Relaxed point defects in Ti2GeSi3 (C2221)

Each is one defect in a periodic cell, named by the atoms that it adds and removes. Nearby atoms may have rearranged, and its site needn't be the most stable one. Unless it was free, the lattice is the bulk crystal's, which may come from another functional.

Cu in place of one Ti atom (CuGe8Si24Ti15), relaxed in r2SCAN:
48
Lattice="4.8428 8.3346 0 4.8428 -8.3346 0 -4.8428 0 -8.5804" pbc="T T T"
Si 1.243 -2.82 -8.555
Si 3.608 1.426 -8.574
Ti -1.218 4.168 -8.579
Si 1.237 5.432 -8.559
Si -1.098 1.443 -8.511
Ti -0.02 -2.05 -6.453
Ge -2.45 -0.717 -6.49
Ti 2.42 -6.222 -6.422
Ge -0.004 -4.892 -6.43
Si 2.423 -3.438 -6.436
Ge 2.442 -0.696 -6.439
Si 0.005 0.715 -6.426
Si 4.856 0.772 -6.41
Ti 2.448 2.078 -6.441
Ge 0.007 3.457 -6.427
Si 2.428 4.925 -6.442
Ti 0.008 6.24 -6.431
Si 3.604 -5.56 -4.259
Ti 1.227 -4.167 -4.29
Si 3.604 -2.775 -4.322
Si 1.181 -1.338 -4.276
Si 6.046 -1.34 -4.271
Ti -1.198 0.008 -4.299
Ti 3.645 -0.008 -4.281
Si 1.203 1.34 -4.31
Si 6.024 1.338 -4.304
Si 3.604 2.785 -4.254
Ti 1.239 4.167 -4.29
Si 3.604 5.55 -4.327
Ge 4.85 -3.457 -2.154
Ti 2.42 -2.113 -2.158
Si 0.013 -0.772 -2.17
Si 4.848 -0.715 -2.155
Si 2.423 -4.896 -2.144
Ge 2.393 0.717 -2.09
Ge 7.285 0.696 -2.141
Ti 4.823 2.05 -2.127
Ti 0.008 2.095 -2.149
Si 2.428 3.41 -2.139
Ge 4.838 4.892 -2.15
Ti 2.448 6.257 -2.139
Si 3.745 -1.443 -0.069
Si 6.08 -5.432 -0.021
Ti 3.625 -4.168 -0.001
Si 8.451 -1.426 -0.007
Cu 0.983 0 0
Ti 6.044 0 0
Si 6.086 2.82 -0.026

Cu in place of one Ge atom (CuGe7Si24Ti16), relaxed in r2SCAN:
48
Lattice="4.8428 8.3346 0 4.8428 -8.3346 0 -4.8428 0 -8.5804" pbc="T T T"
Si 1.172 -5.494 -8.553
Si 1.213 -2.813 -8.557
Ti -3.65 -0.005 -8.572
Ti 1.196 0.002 -8.577
Si -1.194 1.385 -8.554
Ti -1.231 4.172 -8.574
Si 3.679 1.416 -8.543
Si 1.274 5.527 -8.517
Si 2.276 -3.549 -6.465
Cu 0 -4.932 -6.435
Ti 0 -2.051 -6.435
Ti 4.843 -2.076 -6.435
Ge -2.437 -0.708 -6.428
Ge 2.437 -0.708 -6.443
Si 0 0.73 -6.435
Si 4.843 0.862 -6.435
Ti -2.398 2.083 -6.432
Ti 2.398 2.083 -6.439
Ge 0 3.474 -6.435
Si 2.567 4.786 -6.405
Si 3.569 -2.807 -4.353
Si 3.604 -5.53 -4.262
Si 1.189 -1.366 -4.268
Si 6.021 -1.385 -4.268
Ti -1.196 0.002 -4.294
Ti 3.65 -0.005 -4.299
Si 1.194 1.385 -4.317
Si 6.006 1.416 -4.328
Si 3.671 2.84 -4.318
Ti 1.231 4.172 -4.297
Si 3.63 5.522 -4.313
Ti 1.226 -4.16 -4.245
Ge 4.842 -3.458 -2.173
Ti 0.002 2.074 -2.15
Si 2.421 -4.907 -2.145
Ti 2.421 -2.105 -2.145
Si -0.002 -0.72 -2.141
Si 4.844 -0.72 -2.149
Ge 2.421 0.707 -2.145
Ge 7.264 0.705 -2.145
Ti 4.841 2.074 -2.14
Si 2.421 3.407 -2.145
Ge 4.844 4.876 -2.118
Ti 2.421 6.241 -2.145
Ti 3.616 -4.16 -0.045
Si 3.654 -1.366 -0.023
Si 8.508 -1.385 -0.022
Si 6.082 2.804 -0.028

Cu in place of one Si atom (CuGe8Si23Ti16), relaxed in r2SCAN:
48
Lattice="4.8428 8.3346 0 4.8428 -8.3346 0 -4.8428 0 -8.5804" pbc="T T T"
Ti -1.22 -4.161 -8.575
Ti 1.199 -0.01 -8.573
Si -1.183 1.362 -8.551
Ti -1.223 4.164 -8.576
Si 1.235 -2.787 -8.548
Si 3.707 1.345 -8.531
Si 1.248 5.533 -8.549
Ge 2.539 -0.628 -6.455
Ge 0 -4.957 -6.435
Si 2.411 -3.439 -6.438
Ti 0 -2.064 -6.435
Ge -2.539 -0.628 -6.415
Si 0 0.714 -6.435
Cu 4.843 0.779 -6.435
Ti -2.391 2.111 -6.434
Ti 2.391 2.111 -6.436
Ge 0 3.449 -6.435
Si 2.432 4.896 -6.433
Ti 0 6.218 -6.435
Si 3.591 -5.553 -4.26
Ti 1.22 -4.161 -4.296
Si 3.595 -2.801 -4.322
Si 1.204 -1.36 -4.286
Si 6.007 -1.356 -4.262
Ti -1.199 -0.01 -4.298
Si 5.978 1.345 -4.34
Si 1.183 1.362 -4.32
Si 3.618 2.761 -4.273
Ti 1.223 4.164 -4.295
Si 3.608 5.548 -4.323
Ti 3.635 -0.015 -4.231
Si -0.004 -0.727 -2.169
Ti 0.001 2.074 -2.154
Si 2.421 -4.891 -2.145
Ge 4.847 -3.467 -2.141
Ti 2.421 -2.082 -2.145
Si 4.846 -0.727 -2.121
Ge 2.421 0.723 -2.145
Ge 7.264 0.729 -2.145
Ti 4.842 2.074 -2.136
Si 2.421 3.443 -2.145
Ge 4.839 4.868 -2.149
Ti 2.421 6.24 -2.145
Ti 1.208 -0.015 -0.059
Si 6.068 -5.573 -0.017
Si 3.639 -1.36 -0.004
Si 8.522 -1.356 -0.028
Si 6.094 2.782 -0.03
